Relaxed surfaces of BaSc2Cu9 (R-3m)

Miller indices refer to the conventional cell with roughly a = 5.1 Å, c = 25.2 Å. A slab's termination, or an adsorbate's site, needn't be the most stable one. Unless it was free, the lattice is the bulk crystal's, which may come from another functional.

A (0001) slab with Ba2Cu7Sc2 beyond the crystal's formula (Ba3Cu16Sc4), relaxed in r2SCAN:
23
Lattice="5.1815 0 0 -2.5908 4.4873 0 0 0 31.9301" pbc="T T F"
Ba 0 0 7.925
Cu -1.281 2.252 10.043
Cu 1.281 2.252 10.043
Cu 0 4.471 10.043
Sc 0 0 11.443
Cu 2.591 1.496 11.958
Sc 0 2.992 12.382
Cu 1.286 0.743 13.871
Cu 3.895 0.743 13.871
Cu 2.591 3.002 13.871
Cu 0 0 15.947
Cu 2.591 1.496 15.983
Ba 0 2.992 15.965
Cu 1.305 0.753 18.059
Cu 3.877 0.753 18.059
Cu 2.591 2.981 18.059
Sc 0 2.992 19.548
Cu 0 0 19.972
Sc 2.591 1.496 20.487
Cu 0 1.512 21.887
Cu -1.281 3.731 21.887
Cu 1.281 3.731 21.887
Ba 2.591 1.496 24.005

A (0001) slab with Ba2 beyond the crystal's formula (Ba6Cu36Sc8), relaxed in r2SCAN:
50
Lattice="5.1815 0 0 0 8.9746 0 0 0 31.9873" pbc="T T F"
Ba 0 3.283 7.721
Ba 2.591 7.248 7.753
Cu 0 0.258 8.132
Cu 2.591 1.318 8.126
Cu 2.591 3.003 10.006
Cu 0 7.458 10.008
Cu 1.317 0.757 10.102
Cu 3.864 0.757 10.102
Cu 1.283 5.253 10.104
Cu 3.899 5.253 10.104
Sc 0 2.978 11.455
Sc 2.591 7.512 11.466
Cu 2.591 4.456 11.985
Cu 0 8.965 11.991
Sc 2.591 1.511 12.435
Sc 0 6 12.397
Cu 0 1.506 13.905
Cu 1.281 3.733 13.9
Cu 3.901 3.733 13.9
Cu 2.591 5.988 13.886
Cu 1.308 8.217 13.904
Cu 3.874 8.217 13.904
Cu 0 -0.001 16.012
Ba 2.591 1.496 15.994
Cu 0 2.992 15.976
Cu 2.591 4.487 16.01
Ba 0 5.983 15.994
Cu 2.591 7.479 15.977
Cu 0 1.485 18.083
Cu 1.308 3.749 18.084
Cu 3.874 3.749 18.084
Cu 2.591 5.978 18.102
Cu 1.281 8.233 18.087
Cu 3.901 8.233 18.087
Sc 2.591 1.481 19.552
Sc 0 5.967 19.59
Cu 0 3.001 19.996
Cu 2.591 7.51 20.002
Sc 0 0.014 20.532
Sc 2.591 4.454 20.521
Cu 1.317 2.234 21.886
Cu 3.864 2.234 21.886
Cu 1.283 6.714 21.883
Cu 3.899 6.714 21.883
Cu 0 4.508 21.979
Cu 2.591 8.963 21.981
Cu 2.591 1.673 23.861
Cu 0 2.734 23.855
Ba 2.591 4.718 24.234
Ba 0 8.683 24.267

A (0001) slab with Ba3Cu7Sc2 beyond the crystal's formula (Ba6Cu34Sc8), relaxed in r2SCAN:
48
Lattice="5.1815 0 0 0 8.9746 0 0 0 31.9873" pbc="T T F"
Ba 2.591 7.278 7.793
Ba 0 3.104 7.904
Cu 0 8.97 8.199
Cu 1.335 0.776 10.062
Cu 3.846 0.776 10.062
Cu 2.591 2.992 10.094
Cu 1.287 5.221 10.1
Cu 3.894 5.221 10.1
Cu 0 7.413 10.059
Sc 0 2.982 11.48
Sc 2.591 7.479 11.45
Cu 2.591 4.486 12.018
Cu 0 8.967 11.971
Sc 2.591 1.487 12.404
Sc 0 5.985 12.411
Cu 0 1.5 13.897
Cu 1.283 3.729 13.912
Cu 3.899 3.729 13.912
Cu 2.591 6.001 13.904
Cu 1.306 8.222 13.889
Cu 3.875 8.222 13.889
Cu 0 0.004 16.004
Ba 2.591 1.496 15.994
Cu 0 2.988 15.983
Cu 2.591 4.485 16.019
Ba 0 5.983 15.994
Cu 2.591 7.481 15.969
Cu 0 1.492 18.091
Cu 1.306 3.744 18.098
Cu 3.875 3.744 18.098
Cu 2.591 5.965 18.083
Cu 1.283 8.237 18.075
Cu 3.899 8.237 18.075
Sc 2.591 1.504 19.584
Sc 0 5.981 19.576
Cu 0 2.999 20.016
Cu 2.591 7.48 19.969
Sc 0 0.009 20.507
Sc 2.591 4.487 20.537
Cu 2.591 -0.001 21.893
Cu 1.335 2.215 21.926
Cu 3.846 2.215 21.926
Cu 0 4.553 21.929
Cu 1.287 6.745 21.887
Cu 3.894 6.745 21.887
Cu 0 2.997 23.788
Ba 0 8.863 24.083
Ba 2.591 4.688 24.195

A (0001) slab with Ba3Cu8 beyond the crystal's formula (Ba4Cu17Sc2), relaxed in r2SCAN:
23
Lattice="5.1815 0 0 -2.5908 4.4873 0 0 0 31.0699" pbc="T T F"
Ba 0 0 7.375
Cu -1.29 2.247 9.462
Cu 1.29 2.247 9.462
Cu 0 4.481 9.462
Ba 0 0 11.48
Cu 2.591 1.496 11.504
Cu 0 2.992 11.535
Cu -1.289 2.247 13.597
Cu 1.289 2.247 13.597
Cu 0 4.48 13.597
Sc 0 0 15.095
Cu 2.591 1.496 15.535
Sc 0 2.992 15.975
Cu 1.289 0.744 17.473
Cu 3.892 0.744 17.473
Cu 2.591 2.998 17.473
Cu 0 0 19.535
Cu 2.591 1.496 19.566
Ba 0 2.992 19.59
Cu 1.29 0.745 21.608
Cu 3.892 0.745 21.608
Cu 2.591 2.998 21.608
Ba 0 2.992 23.695
